Relaxed structures from a DFT study of Ag on Mo's site in free-standing monolayer 2H-MoS2

They can include metastable forms and reference structures, such as a clean host or a free molecule. Learned potentials proposed many of the starting structures, and made any amorphous part.

A slab (AgMo35S72, charge +1, net moment 4 μB), relaxed in r2SCAN+rVV10:
108
Lattice="19.0338 0 0 -9.5169 16.4837 0 0 0 19" pbc="T T F"
S 6.339 1.833 7.943
S 9.511 1.833 7.943
S 12.679 1.838 7.943
S -0.027 2.008 7.91
S -1.606 4.648 7.931
S 1.59 4.632 7.94
S 4.758 4.571 7.943
S 7.927 4.575 7.944
S 11.095 4.578 7.943
S 14.262 4.589 7.942
S -3.177 7.343 7.94
S 3.178 7.336 7.943
S 6.345 7.318 7.943
S 9.514 7.317 7.943
S 12.685 7.322 7.943
S 0.002 7.353 7.939
S -4.745 10.059 7.94
S -1.577 10.077 7.941
S 1.591 10.079 7.941
S 4.76 10.068 7.943
S 7.932 10.059 7.943
S 11.106 10.055 7.943
S -6.293 12.767 7.931
S -3.147 12.807 7.939
S 0.008 12.82 7.941
S 3.168 12.816 7.942
S 6.326 12.801 7.937
S -7.788 15.452 7.908
S -4.709 15.542 7.94
S 7.851 15.52 7.924
S -1.573 15.566 7.943
S 1.584 15.569 7.943
S 4.733 15.559 7.937
S 3.144 1.813 7.961
S 15.85 1.841 7.953
S 9.521 12.803 7.953
Mo 6.362 0 9.501
Mo 9.519 0.003 9.501
Mo 12.679 0.004 9.501
Ag 0.11 0.06 9.5
Mo 4.748 2.74 9.501
Mo 7.925 2.745 9.501
Mo 11.094 2.749 9.501
Mo -1.626 2.845 9.501
Mo 1.561 2.821 9.5
Mo 14.26 2.759 9.501
Mo -3.19 5.523 9.501
Mo -0.005 5.535 9.501
Mo 3.182 5.507 9.501
Mo 6.341 5.488 9.501
Mo 9.511 5.49 9.501
Mo 12.68 5.496 9.501
Mo 4.763 8.24 9.501
Mo 7.929 8.231 9.501
Mo 11.101 8.231 9.501
Mo 14.274 8.24 9.501
Mo -1.586 8.253 9.501
Mo 1.59 8.253 9.501
Mo -6.327 10.958 9.501
Mo -3.161 10.981 9.501
Mo 0.007 10.992 9.501
Mo 3.175 10.988 9.501
Mo 6.344 10.976 9.501
Mo 9.521 10.968 9.501
Mo -7.865 13.651 9.501
Mo -4.725 13.71 9.501
Mo -1.573 13.732 9.501
Mo 1.587 13.737 9.5
Mo 4.748 13.729 9.501
Mo 7.9 13.688 9.501
Mo -6.292 16.422 9.501
Mo 6.29 16.479 9.5
S 3.144 1.814 11.041
S 15.85 1.841 11.047
S 9.521 12.803 11.048
S 6.339 1.833 11.059
S 9.512 1.833 11.059
S 12.679 1.837 11.058
S -0.027 2.009 11.092
S -1.605 4.648 11.07
S 1.59 4.632 11.061
S 4.758 4.571 11.059
S 7.927 4.575 11.058
S 11.095 4.578 11.058
S 14.262 4.588 11.059
S -3.177 7.343 11.061
S 3.178 7.336 11.059
S 6.345 7.318 11.059
S 9.514 7.317 11.059
S 12.685 7.322 11.059
S 0.002 7.353 11.062
S -4.745 10.059 11.061
S -1.577 10.077 11.06
S 1.591 10.079 11.06
S 4.759 10.068 11.059
S 7.932 10.059 11.058
S 11.106 10.055 11.059
S -6.294 12.767 11.07
S -3.147 12.807 11.062
S 0.009 12.82 11.06
S 3.168 12.817 11.059
S 6.326 12.801 11.064
S -7.789 15.453 11.092
S -4.709 15.542 11.062
S 7.85 15.52 11.077
S -1.573 15.566 11.058
S 1.584 15.569 11.058
S 4.733 15.559 11.064

A slab (AgMo35S72, charge +2, net moment 1 μB), relaxed in HSE06:
108
Lattice="18.902 0 0 -9.451 16.3696 0 0 0 19" pbc="T T F"
S 12.6 1.826 7.947
S 0.001 2 7.934
S 11.025 4.55 7.95
S 9.453 7.272 7.95
S 12.597 7.273 7.95
S 1.569 10.002 7.95
S 4.714 9.987 7.947
S 7.881 9.997 7.946
S 3.121 12.715 7.941
S 6.247 12.677 7.942
S 7.675 15.343 7.868
S -7.719 15.371 7.936
S 4.654 15.441 7.943
S 1.556 15.459 7.947
S 3.142 1.813 7.989
S 6.305 1.829 7.96
S 9.452 1.826 7.952
S 15.775 1.812 7.962
S 4.736 4.546 7.96
S 7.881 4.55 7.953
S 14.171 4.545 7.951
S -1.584 4.608 7.956
S 1.592 4.603 7.96
S -3.157 7.286 7.952
S 0 7.297 7.952
S 3.157 7.284 7.954
S 6.307 7.272 7.952
S -4.719 9.993 7.952
S -1.576 10.004 7.952
S 11.022 9.999 7.95
S -6.253 12.694 7.956
S -3.133 12.722 7.953
S -0.005 12.728 7.95
S 9.457 12.753 7.96
S -4.671 15.446 7.961
S -1.565 15.461 7.955
Mo 6.326 0.006 9.511
Mo 9.451 0.005 9.503
Mo 12.572 0.004 9.498
Mo 4.733 2.733 9.516
Mo 7.882 2.734 9.506
Mo 11.028 2.732 9.5
Mo 14.179 2.724 9.499
Mo -1.567 2.81 9.511
Mo 1.572 2.814 9.526
Mo 0.003 5.496 9.511
Mo 3.169 5.476 9.51
Mo 6.309 5.459 9.506
Mo 9.454 5.458 9.502
Mo 12.599 5.456 9.501
Mo 15.737 5.474 9.505
Mo -1.578 8.193 9.505
Mo 1.577 8.193 9.505
Mo 4.73 8.182 9.503
Mo 7.88 8.183 9.5
Mo 11.025 8.182 9.501
Mo 14.171 8.182 9.503
Mo -3.145 10.907 9.505
Mo -0.003 10.912 9.503
Mo 3.14 10.906 9.499
Mo 6.289 10.884 9.497
Mo 9.448 10.916 9.498
Mo 12.609 10.891 9.505
Mo -7.802 13.605 9.511
Mo -4.691 13.624 9.512
Mo -1.568 13.639 9.506
Mo 1.564 13.636 9.499
Mo 4.684 13.617 9.491
Mo 7.795 13.622 9.479
Mo -6.228 16.324 9.529
Mo 6.244 16.309 9.483
Ag 0.155 0.092 9.576
S 15.768 1.8 11.032
S 6.255 12.689 11.038
S 9.441 12.753 11.031
S 4.665 15.441 11.039
S 3.152 1.821 11.061
S 6.314 1.829 11.062
S 9.458 1.825 11.054
S 12.601 1.824 11.051
S 0.002 2.04 11.132
S 11.026 4.549 11.052
S 14.169 4.542 11.052
S -1.591 4.612 11.063
S 1.595 4.619 11.071
S 4.741 4.554 11.062
S 7.885 4.552 11.056
S -3.159 7.287 11.056
S 0 7.303 11.062
S 3.159 7.291 11.058
S 6.31 7.277 11.054
S 9.453 7.274 11.052
S 12.596 7.272 11.053
S -4.72 9.99 11.056
S -1.574 10.004 11.057
S 1.572 10.006 11.055
S 4.717 9.993 11.052
S 7.88 10 11.05
S 11.017 9.999 11.051
S -6.253 12.685 11.064
S -3.127 12.717 11.062
S 0.001 12.728 11.055
S 3.128 12.719 11.053
S -7.689 15.351 11.13
S -4.653 15.441 11.072
S 7.705 15.36 11.079
S -1.557 15.46 11.058
S 1.562 15.458 11.052

A slab (AgMo35S72, charge +2, net moment 3 μB), relaxed in HSE06:
108
Lattice="18.902 0 0 -9.451 16.3696 0 0 0 19" pbc="T T F"
S 6.299 1.823 7.946
S 9.45 1.821 7.944
S 12.602 1.824 7.943
S 0.001 2.062 7.893
S 4.732 4.544 7.947
S 7.877 4.542 7.946
S 11.024 4.543 7.945
S 14.17 4.545 7.945
S -1.589 4.628 7.939
S 1.59 4.628 7.941
S -3.158 7.294 7.944
S 0 7.314 7.941
S 3.158 7.293 7.945
S 6.303 7.265 7.945
S 9.451 7.26 7.945
S 12.599 7.266 7.944
S -4.721 9.994 7.944
S -1.575 10.013 7.944
S 1.575 10.013 7.944
S 4.721 9.993 7.943
S 7.873 9.976 7.944
S 11.029 9.977 7.945
S -6.27 12.693 7.936
S -3.139 12.725 7.944
S -0.001 12.735 7.943
S 3.138 12.725 7.942
S 6.271 12.692 7.934
S -7.776 15.377 7.93
S -4.69 15.441 7.941
S 4.69 15.441 7.938
S 7.78 15.378 7.929
S -1.57 15.462 7.946
S 1.569 15.463 7.945
S 3.13 1.815 7.964
S 15.774 1.815 7.961
S 9.452 12.69 7.95
Mo 6.309 0.004 9.497
Mo 9.451 0.005 9.495
Mo 12.594 0.004 9.493
Ag 0.002 0.142 9.501
Mo 4.724 2.727 9.498
Mo 7.876 2.726 9.497
Mo 11.026 2.726 9.495
Mo 14.179 2.727 9.495
Mo -1.571 2.835 9.497
Mo 1.571 2.835 9.499
Mo 9.451 5.447 9.496
Mo -3.167 5.481 9.496
Mo 0 5.512 9.497
Mo 3.167 5.481 9.498
Mo 6.303 5.451 9.498
Mo 12.6 5.451 9.495
Mo -1.578 8.202 9.497
Mo 1.578 8.202 9.497
Mo 4.731 8.183 9.497
Mo 7.876 8.166 9.496
Mo 11.026 8.167 9.496
Mo 14.171 8.183 9.496
Mo -3.149 10.911 9.496
Mo 0 10.92 9.496
Mo 3.149 10.911 9.495
Mo 6.294 10.888 9.495
Mo 9.451 10.878 9.495
Mo 12.608 10.888 9.496
Mo -4.708 13.626 9.497
Mo -1.571 13.642 9.496
Mo 1.571 13.642 9.494
Mo 4.709 13.626 9.493
Mo 7.843 13.562 9.494
Mo 11.06 13.561 9.496
Mo -6.256 16.317 9.498
Mo 6.257 16.316 9.494
S 3.131 1.815 11.033
S 6.3 1.823 11.049
S 9.452 1.82 11.047
S 12.603 1.822 11.045
S 15.772 1.814 11.03
S 4.732 4.545 11.049
S 7.878 4.542 11.047
S 11.025 4.542 11.046
S 14.17 4.544 11.046
S -3.159 7.294 11.048
S 3.158 7.295 11.049
S 6.303 7.266 11.048
S 9.451 7.26 11.047
S 12.599 7.265 11.047
S -4.721 9.994 11.049
S -1.575 10.014 11.048
S 1.575 10.014 11.048
S 4.721 9.995 11.048
S 7.872 9.977 11.047
S 11.029 9.977 11.047
S -3.138 12.725 11.049
S 0.001 12.736 11.047
S 3.139 12.726 11.046
S 9.451 12.691 11.04
S 4.689 15.441 11.049
S -1.568 15.462 11.045
S 1.57 15.462 11.044
S -0.001 2.068 11.107
S -1.59 4.629 11.054
S 1.59 4.629 11.056
S 0 7.315 11.052
S -6.271 12.693 11.056
S 6.271 12.693 11.054
S -7.779 15.379 11.061
S -4.689 15.441 11.053
S 7.779 15.379 11.058

A slab (AgMo35S72, charge +2, net moment 1 μB), relaxed in HSE06:
108
Lattice="18.902 0 0 -9.451 16.3696 0 0 0 19" pbc="T T F"
S 6.297 1.822 7.946
S 9.452 1.819 7.946
S 12.606 1.822 7.948
S 0 2.084 7.89
S 4.731 4.543 7.946
S 7.877 4.539 7.947
S 11.026 4.539 7.947
S 14.172 4.543 7.947
S -1.59 4.638 7.94
S 1.591 4.639 7.939
S -3.159 7.297 7.945
S 0 7.321 7.941
S 3.159 7.297 7.945
S 6.303 7.263 7.946
S 9.451 7.256 7.946
S 12.6 7.262 7.946
S -4.721 9.993 7.945
S -1.575 10.017 7.945
S 1.576 10.017 7.945
S 4.721 9.993 7.945
S 7.872 9.972 7.946
S 11.03 9.972 7.946
S -6.268 12.688 7.935
S -3.139 12.726 7.945
S 0.001 12.737 7.946
S 3.139 12.726 7.946
S 6.269 12.688 7.936
S -7.787 15.374 7.94
S -4.693 15.44 7.94
S 4.694 15.44 7.942
S 7.788 15.375 7.942
S -1.57 15.463 7.948
S 1.571 15.463 7.949
S 3.122 1.813 7.966
S 15.78 1.813 7.967
S 9.451 12.683 7.953
Mo 6.306 0.003 9.497
Mo 9.451 0.005 9.498
Mo 12.597 0.003 9.499
Ag 0.002 0.181 9.501
Mo 4.72 2.726 9.497
Mo 7.875 2.724 9.497
Mo 11.028 2.724 9.498
Mo 14.182 2.726 9.499
Mo -1.568 2.848 9.499
Mo 1.568 2.848 9.498
Mo 6.302 5.448 9.497
Mo 9.451 5.444 9.498
Mo 12.601 5.448 9.498
Mo -3.167 5.486 9.498
Mo 0 5.521 9.498
Mo 3.168 5.486 9.497
Mo -1.579 8.206 9.498
Mo 1.579 8.206 9.498
Mo 4.732 8.184 9.498
Mo 7.876 8.162 9.498
Mo 11.027 8.162 9.498
Mo 14.17 8.184 9.498
Mo -3.149 10.912 9.497
Mo 0 10.923 9.498
Mo 3.15 10.912 9.498
Mo 6.294 10.885 9.498
Mo 9.451 10.871 9.498
Mo 12.609 10.885 9.498
Mo 7.838 13.547 9.498
Mo 11.064 13.547 9.497
Mo -4.71 13.626 9.497
Mo -1.571 13.643 9.498
Mo 1.572 13.643 9.498
Mo 4.711 13.626 9.499
Mo -6.258 16.31 9.498
Mo 6.259 16.31 9.499
S 3.123 1.813 11.03
S 6.297 1.822 11.048
S 9.451 1.82 11.049
S 12.606 1.822 11.049
S 15.78 1.813 11.031
S 4.731 4.543 11.048
S 7.877 4.539 11.048
S 11.025 4.54 11.048
S 14.172 4.543 11.049
S 3.159 7.297 11.05
S 6.303 7.262 11.049
S 9.451 7.256 11.049
S 12.6 7.263 11.049
S -1.575 10.017 11.05
S 7.873 9.971 11.05
S 11.03 9.972 11.049
S -3.139 12.726 11.049
S 0 12.737 11.05
S 9.452 12.683 11.043
S -1.571 15.463 11.047
S 1.571 15.463 11.048
S 0.001 2.088 11.11
S -1.59 4.639 11.057
S 1.591 4.639 11.057
S -3.159 7.297 11.05
S 0 7.321 11.054
S -4.721 9.993 11.05
S 1.575 10.017 11.05
S 4.721 9.993 11.051
S -6.269 12.689 11.06
S 3.139 12.726 11.05
S 6.269 12.688 11.061
S -7.787 15.375 11.054
S -4.692 15.44 11.054
S 4.693 15.44 11.056
S 7.789 15.376 11.055

A slab (AgMo35S72, charge +1), relaxed in HSE06:
108
Lattice="18.902 0 0 -9.451 16.3696 0 0 0 19" pbc="T T F"
S 3.116 1.799 7.933
S 6.295 1.824 7.898
S 9.451 1.824 7.893
S 12.608 1.824 7.899
S 15.788 1.798 7.935
S 0.001 2.021 7.882
S 4.727 4.539 7.899
S 7.877 4.547 7.891
S 11.026 4.547 7.891
S 14.176 4.539 7.899
S -1.59 4.601 7.914
S 1.591 4.603 7.914
S -3.155 7.287 7.893
S 0 7.299 7.892
S 3.156 7.287 7.893
S 6.306 7.272 7.893
S 9.451 7.274 7.891
S 12.597 7.272 7.893
S -4.717 9.993 7.893
S -1.572 10.005 7.891
S 1.573 10.005 7.891
S 4.718 9.993 7.893
S 7.884 10.006 7.898
S 11.019 10.006 7.898
S -6.26 12.691 7.913
S -3.129 12.72 7.891
S 0 12.728 7.891
S 3.13 12.72 7.892
S 6.261 12.691 7.913
S 9.451 12.772 7.933
S -7.697 15.357 7.877
S -4.669 15.446 7.913
S 4.671 15.446 7.914
S 7.702 15.359 7.882
S -1.562 15.458 7.893
S 1.563 15.458 7.893
Mo 9.451 0.002 9.442
Mo 7.877 2.732 9.443
Mo 11.026 2.732 9.443
Mo 6.305 5.454 9.443
Mo 9.451 5.456 9.44
Mo 12.598 5.454 9.443
Mo -1.575 8.196 9.444
Mo 1.576 8.196 9.445
Mo 4.728 8.183 9.443
Mo 7.88 8.182 9.443
Mo 11.023 8.182 9.442
Mo 14.175 8.183 9.442
Mo -3.14 10.906 9.444
Mo 0 10.913 9.442
Mo 3.141 10.906 9.444
Mo -1.565 13.636 9.444
Mo 1.565 13.636 9.444
Mo 6.334 0.003 9.45
Mo 12.569 0.003 9.45
Mo 4.72 2.725 9.453
Mo 14.183 2.724 9.454
Mo -1.55 2.803 9.472
Mo 1.551 2.804 9.469
Mo 0.001 5.506 9.454
Mo 3.17 5.484 9.451
Mo 15.733 5.483 9.451
Mo 6.287 10.882 9.45
Mo 9.451 10.92 9.453
Mo 12.616 10.883 9.45
Mo -7.798 13.625 9.468
Mo -4.682 13.616 9.453
Mo 4.683 13.616 9.454
Mo 7.798 13.625 9.469
Mo -6.247 16.31 9.468
Mo 6.248 16.31 9.471
Ag 0 0.001 9.843
S 3.138 1.811 10.997
S 6.307 1.827 10.998
S 9.451 1.825 10.99
S 12.596 1.826 10.998
S 15.764 1.811 10.999
S 4.736 4.548 10.998
S 7.88 4.549 10.991
S 11.023 4.549 10.991
S 14.167 4.548 10.998
S -1.598 4.628 11.004
S 1.599 4.627 11.004
S -3.157 7.295 10.998
S 0 7.309 11.003
S 3.158 7.295 10.998
S 6.307 7.272 10.991
S 9.451 7.271 10.991
S 12.596 7.272 10.99
S -4.712 9.987 10.998
S -1.57 10.006 10.995
S 1.571 10.006 10.996
S 4.713 9.987 10.998
S 7.88 9.994 10.998
S 11.022 9.994 10.997
S -6.243 12.671 11.003
S -3.121 12.715 11.003
S 0 12.727 10.995
S 3.121 12.715 11.003
S 6.243 12.671 11.004
S 9.451 12.746 10.997
S -4.644 15.44 11.003
S 4.644 15.44 11.004
S -1.554 15.456 10.998
S 1.555 15.456 10.998
S 0 2.105 11.123
S -7.63 15.318 11.119
S 7.629 15.317 11.123

A slab (AgMo35S72, charge +1, net moment 2 μB), relaxed in HSE06:
108
Lattice="18.902 0 0 -9.451 16.3696 0 0 0 19" pbc="T T F"
S 6.298 1.824 7.938
S 9.453 1.82 7.931
S 12.607 1.819 7.925
S 15.791 1.81 7.942
S 0.009 2.066 7.882
S 4.733 4.543 7.937
S 7.88 4.543 7.932
S 11.029 4.542 7.928
S 14.177 4.539 7.928
S -1.584 4.623 7.932
S 1.596 4.626 7.935
S -3.156 7.293 7.927
S 0.001 7.312 7.927
S 3.158 7.294 7.93
S 6.304 7.267 7.93
S 9.454 7.263 7.928
S 12.601 7.266 7.927
S -4.72 9.995 7.927
S -1.576 10.012 7.928
S 1.57 10.011 7.927
S 4.715 9.991 7.924
S 7.875 9.983 7.924
S 11.028 9.986 7.928
S -6.269 12.698 7.929
S -3.139 12.725 7.93
S -0.004 12.732 7.928
S 3.129 12.72 7.921
S 6.262 12.681 7.919
S 9.453 12.713 7.935
S -7.763 15.381 7.92
S -4.686 15.445 7.937
S 4.674 15.44 7.923
S 7.732 15.36 7.874
S -1.57 15.461 7.933
S 1.562 15.458 7.927
S 3.129 1.813 7.969
Mo 6.316 0.002 9.487
Mo 9.451 0.002 9.48
Mo 12.582 0 9.475
Ag 0.184 0.202 9.542
Mo 4.726 2.729 9.492
Mo 7.88 2.727 9.483
Mo 11.032 2.726 9.478
Mo 14.187 2.717 9.475
Mo -1.563 2.824 9.484
Mo 1.566 2.84 9.501
Mo 9.455 5.449 9.479
Mo 12.604 5.449 9.477
Mo -3.164 5.483 9.48
Mo 0.004 5.516 9.485
Mo 3.171 5.489 9.486
Mo 6.306 5.453 9.482
Mo -1.578 8.202 9.48
Mo 1.577 8.203 9.481
Mo 4.73 8.186 9.479
Mo 7.879 8.172 9.477
Mo 11.028 8.171 9.477
Mo 14.173 8.184 9.478
Mo -3.148 10.91 9.481
Mo -0.003 10.918 9.479
Mo 3.143 10.91 9.477
Mo 6.287 10.881 9.474
Mo 9.448 10.89 9.475
Mo 12.611 10.889 9.48
Mo -4.702 13.625 9.486
Mo -1.571 13.64 9.482
Mo 1.567 13.637 9.477
Mo 4.696 13.618 9.471
Mo 7.83 13.587 9.465
Mo 11.063 13.572 9.487
Mo -6.251 16.311 9.499
Mo 6.277 16.296 9.46
S 3.137 1.817 11.028
S 6.306 1.824 11.036
S 9.458 1.82 11.029
S 12.61 1.817 11.026
S 15.785 1.8 11.003
S 7.883 4.545 11.031
S 11.03 4.542 11.027
S 14.175 4.536 11.025
S -1.591 4.627 11.034
S 1.597 4.642 11.045
S 4.737 4.551 11.036
S -3.158 7.293 11.031
S -0.001 7.317 11.038
S 3.16 7.301 11.034
S 6.307 7.272 11.029
S 9.454 7.265 11.027
S 12.6 7.265 11.027
S -4.721 9.992 11.031
S -1.576 10.012 11.032
S 1.573 10.014 11.031
S 4.717 9.995 11.03
S 7.873 9.985 11.026
S 11.025 9.985 11.027
S -6.269 12.689 11.04
S -3.135 12.721 11.035
S 0 12.732 11.031
S 3.135 12.723 11.029
S 6.266 12.688 11.021
S 9.441 12.711 11.016
S -4.673 15.439 11.045
S 4.687 15.441 11.016
S 7.755 15.371 11.043
S -1.563 15.459 11.033
S 1.568 15.457 11.028
S 0.005 2.098 11.126
S -7.736 15.359 11.091

A slab (AgMo35S72, charge +1, net moment 4 μB), relaxed in HSE06:
108
Lattice="18.902 0 0 -9.451 16.3696 0 0 0 19" pbc="T T F"
S 12.586 1.825 7.948
S -0.028 2.006 7.913
S -1.596 4.62 7.938
S 1.577 4.605 7.948
S 14.161 4.56 7.949
S -3.156 7.294 7.948
S 0 7.304 7.948
S -4.712 9.988 7.948
S -1.567 10.008 7.949
S 1.579 10.009 7.949
S 4.724 9.997 7.949
S 7.874 9.986 7.949
S 11.029 9.983 7.949
S -6.248 12.676 7.938
S -3.125 12.717 7.948
S 0.007 12.731 7.949
S 3.145 12.728 7.947
S 6.282 12.712 7.939
S -7.724 15.339 7.912
S -4.673 15.432 7.948
S 7.799 15.415 7.926
S 1.57 15.461 7.948
S 4.7 15.452 7.939
S 3.118 1.8 7.973
S 6.291 1.819 7.954
S 9.441 1.82 7.951
S 15.735 1.833 7.959
S 4.721 4.538 7.954
S 7.868 4.542 7.953
S 11.015 4.546 7.951
S 3.154 7.286 7.952
S 6.297 7.265 7.951
S 9.445 7.265 7.951
S 12.595 7.271 7.95
S 9.455 12.709 7.959
S -1.564 15.457 7.952
Mo 9.452 0.002 9.5
Mo 12.59 0.002 9.496
Ag 0.123 0.068 9.498
Mo 4.712 2.72 9.504
Mo 7.867 2.725 9.503
Mo 11.014 2.729 9.5
Mo 14.157 2.741 9.497
Mo -1.621 2.829 9.499
Mo 1.542 2.81 9.502
Mo 6.294 5.449 9.503
Mo -3.169 5.488 9.5
Mo -0.007 5.5 9.502
Mo 3.156 5.471 9.503
Mo 9.442 5.451 9.501
Mo 12.589 5.458 9.5
Mo -1.576 8.198 9.501
Mo 1.578 8.198 9.501
Mo 4.728 8.184 9.501
Mo 7.871 8.172 9.5
Mo 11.022 8.173 9.5
Mo 14.174 8.183 9.501
Mo -6.283 10.88 9.5
Mo -3.139 10.905 9.501
Mo 0.006 10.916 9.501
Mo 3.152 10.912 9.498
Mo 6.297 10.901 9.497
Mo 9.453 10.889 9.498
Mo -7.811 13.55 9.499
Mo -4.691 13.613 9.502
Mo -1.562 13.636 9.501
Mo 1.576 13.642 9.498
Mo 4.716 13.635 9.495
Mo 7.846 13.592 9.495
Mo -6.246 16.299 9.502
Mo -3.134 16.367 9.503
Mo 6.244 16.368 9.494
S 3.117 1.799 11.032
S 12.588 1.823 11.047
S 15.734 1.83 11.035
S 11.016 4.546 11.05
S 14.161 4.557 11.049
S 9.445 7.266 11.05
S 4.726 10 11.049
S 7.873 9.989 11.047
S 11.028 9.984 11.049
S 3.147 12.73 11.047
S 9.452 12.71 11.036
S 1.573 15.461 11.048
S 6.292 1.819 11.052
S 9.444 1.819 11.051
S -0.031 2.006 11.088
S 4.721 4.539 11.053
S 7.869 4.543 11.051
S -1.598 4.618 11.062
S 1.576 4.605 11.056
S -3.157 7.293 11.053
S 0 7.305 11.055
S 3.155 7.288 11.052
S 6.298 7.268 11.051
S 12.595 7.271 11.05
S -4.713 9.988 11.054
S -1.567 10.008 11.053
S 1.58 10.011 11.051
S -6.25 12.676 11.062
S -3.124 12.716 11.055
S 0.009 12.732 11.051
S 6.282 12.714 11.051
S -7.728 15.339 11.087
S -4.674 15.431 11.056
S 7.798 15.414 11.063
S -1.561 15.457 11.051
S 4.702 15.452 11.051

A slab (AgMo35S72, charge +1), relaxed in HSE06:
108
Lattice="18.902 0 0 -9.451 16.3696 0 0 0 19" pbc="T T F"
S 6.297 1.823 7.939
S 9.454 1.82 7.934
S 12.611 1.819 7.93
S 0.001 2.083 7.879
S 4.732 4.542 7.939
S 7.879 4.541 7.935
S 11.029 4.54 7.932
S 14.178 4.539 7.933
S -1.587 4.636 7.934
S 1.595 4.631 7.937
S -3.156 7.297 7.93
S 0.001 7.318 7.929
S 3.159 7.296 7.932
S 6.305 7.266 7.933
S 9.454 7.26 7.931
S 12.602 7.264 7.931
S -4.719 9.994 7.93
S -1.575 10.014 7.931
S 1.572 10.013 7.93
S 4.717 9.992 7.927
S 7.876 9.981 7.929
S 11.031 9.981 7.931
S -6.266 12.691 7.926
S -3.138 12.725 7.933
S -0.003 12.734 7.931
S 3.13 12.721 7.925
S 6.263 12.682 7.924
S 9.448 12.706 7.937
S -7.779 15.379 7.933
S -4.69 15.444 7.936
S 4.677 15.439 7.929
S 7.729 15.355 7.873
S -1.571 15.461 7.935
S 1.563 15.458 7.931
S 3.124 1.813 7.968
S 15.798 1.806 7.951
Mo 6.313 0.002 9.488
Mo 9.451 0.002 9.483
Mo 12.584 0 9.479
Ag 0.17 0.216 9.531
Mo 4.724 2.727 9.492
Mo 7.879 2.726 9.485
Mo 11.033 2.724 9.481
Mo 14.191 2.717 9.48
Mo -1.556 2.839 9.488
Mo 1.564 2.843 9.501
Mo 9.455 5.447 9.482
Mo 12.604 5.447 9.481
Mo -3.165 5.488 9.483
Mo 0.004 5.523 9.488
Mo 3.171 5.49 9.488
Mo 6.306 5.451 9.485
Mo -1.577 8.205 9.483
Mo 1.578 8.206 9.484
Mo 4.731 8.186 9.482
Mo 7.879 8.169 9.481
Mo 11.028 8.168 9.481
Mo 14.173 8.184 9.482
Mo -3.148 10.911 9.483
Mo -0.002 10.92 9.483
Mo 3.145 10.91 9.48
Mo 6.288 10.882 9.478
Mo 9.452 10.886 9.479
Mo 12.612 10.886 9.483
Mo -4.704 13.624 9.487
Mo -1.571 13.641 9.484
Mo 1.568 13.638 9.481
Mo 4.697 13.618 9.476
Mo 7.831 13.579 9.469
Mo 11.069 13.561 9.486
Mo -6.255 16.309 9.498
Mo 6.279 16.288 9.468
S 3.131 1.816 11.028
S 6.303 1.822 11.038
S 9.457 1.82 11.032
S 12.613 1.817 11.03
S 15.793 1.798 11.006
S 4.735 4.548 11.038
S 7.882 4.543 11.034
S 11.03 4.54 11.031
S 14.177 4.536 11.03
S -1.592 4.639 11.038
S 1.597 4.645 11.045
S -3.158 7.298 11.035
S 0.001 7.322 11.041
S 3.16 7.302 11.037
S 6.306 7.269 11.032
S 9.454 7.262 11.031
S 12.601 7.264 11.031
S -4.719 9.992 11.035
S -1.575 10.015 11.035
S 1.574 10.016 11.035
S 4.719 9.995 11.033
S 7.876 9.983 11.03
S 11.027 9.981 11.03
S -6.266 12.686 11.045
S -3.136 12.723 11.037
S 0 12.734 11.034
S 3.135 12.723 11.033
S 6.268 12.688 11.025
S 9.439 12.706 11.018
S -4.679 15.439 11.046
S 4.686 15.44 11.021
S -1.566 15.46 11.035
S 1.567 15.458 11.031
S -0.001 2.111 11.127
S -7.755 15.361 11.075
S 7.749 15.365 11.056
